Relaxed structures: Pbca PdS2(001) on Fd-3m Si(100)

1 cell of PdS2(001) on 2 of Si(100), with [010] along [001]; the film is strained by −0.9% and −2.3% in the plane and +3.4% along its normal. The learned potential PET-MAD placed the film on the substrate, for up to three pairs of terminations. DFT then relaxed up to 6 Å on each side of the interface, with the rest of the substrate held and the rest of the film rigid, and the same atoms of each slab alone.

The interface (4 H, 12 Pd, 24 S and 34 Si atoms), relaxed in r2SCAN+rVV10:
74
Lattice="3.8403 3.8403 0 -3.8403 3.8403 0 0 0 60.48" pbc="T T F"
H -1.917 5.5 7.653
H 1.923 5.5 7.653
H -1.926 3.691 8.803
H 1.915 3.691 8.803
Si -1.92 2.223 9.026
Si 1.92 2.223 9.026
Si -0.001 1.895 10.318
Si -0.001 5.736 10.318
Si 0 3.818 11.674
Si 0 7.658 11.674
Si -1.921 3.842 13.03
Si 1.92 3.842 13.03
Si -1.92 1.92 14.385
Si 1.92 1.92 14.385
Si 0 1.92 15.742
Si 0 5.76 15.742
Si 0 0 17.1
Si 0 3.84 17.1
Si -1.92 3.84 18.458
Si 1.92 3.84 18.458
Si -1.92 1.92 19.816
Si 1.92 1.92 19.816
Si 0 1.92 21.173
Si 0 5.76 21.173
Si 0 0 22.531
Si 0 3.84 22.531
Si -1.92 3.84 23.889
Si 1.92 3.84 23.889
Si -1.92 1.92 25.247
Si 1.92 1.92 25.247
Si -0.001 5.771 26.558
Si 0 1.92 26.654
Si -0.006 3.914 27.958
Si 0 7.619 27.984
Si -1.906 3.82 29.341
Si 1.897 3.806 29.339
Si -1.19 1.871 30.5
Si 1.218 1.903 30.52
S 0.096 7.014 32.25
S -0.584 3.981 32.35
Pd -1.758 2.037 32.895
Pd 2.014 2.052 32.883
S 0.152 0.853 33.622
S 0.926 4.002 33.718
S -1.868 2.739 35.956
S -1.085 5.799 35.952
Pd -3.808 3.862 36.605
Pd 0.036 3.857 36.601
S 1.147 1.923 37.273
S 1.937 4.97 37.275
S -0.773 3.843 39.869
S 0.014 6.892 39.869
Pd -1.886 1.941 40.525
Pd -1.884 5.779 40.525
S 0.052 0.828 41.176
S 0.842 3.875 41.178
S -1.866 2.746 43.769
S -1.078 5.796 43.769
Pd -3.805 3.859 44.422
Pd 0.033 3.86 44.424
S 1.147 1.923 45.074
S 1.937 4.97 45.076
S -0.773 3.843 47.67
S 0.014 6.892 47.671
Pd -1.886 1.941 48.326
Pd -1.884 5.779 48.326
S 0.05 0.831 48.97
S 0.845 3.876 48.971
S -1.871 2.742 51.531
S -1.077 5.791 51.533
Pd 0.036 3.849 52.162
Pd -3.811 3.858 52.162
S 1.145 1.911 52.837
S 1.93 4.965 52.836

The strained slab of Pbca PdS2(001) alone (12 Pd and 24 S atoms), relaxed in r2SCAN+rVV10:
36
Lattice="3.8403 3.8403 0 -3.8403 3.8403 0 0 0 34.56" pbc="T T F"
S -0.797 3.838 6.914
S -0.007 6.888 6.914
Pd -1.912 1.951 7.606
Pd -1.895 5.773 7.606
S 0.032 0.827 8.23
S 0.823 3.877 8.23
S -1.891 2.755 10.774
S -1.097 5.803 10.772
Pd 0.012 0.026 11.426
Pd 0.013 3.865 11.425
S 1.124 1.927 12.079
S 1.914 4.975 12.081
S -0.796 3.847 14.676
S -0.009 6.897 14.676
Pd -1.909 1.945 15.331
Pd 1.933 1.944 15.331
S 0.029 0.833 15.983
S 0.819 3.879 15.984
S -1.889 2.751 18.576
S -1.101 5.8 18.576
Pd 0.013 0.023 19.228
Pd 0.01 3.865 19.23
S 1.124 1.927 19.881
S 1.914 4.975 19.883
S -0.796 3.847 22.477
S -0.009 6.897 22.477
Pd -1.909 1.945 23.133
Pd 1.933 1.944 23.133
S 0.027 0.835 23.776
S 0.822 3.88 23.777
S -1.894 2.747 26.338
S -1.1 5.795 26.34
Pd 0.007 0.022 26.968
Pd 0.013 3.853 26.969
S 1.122 1.915 27.644
S 1.907 4.97 27.643
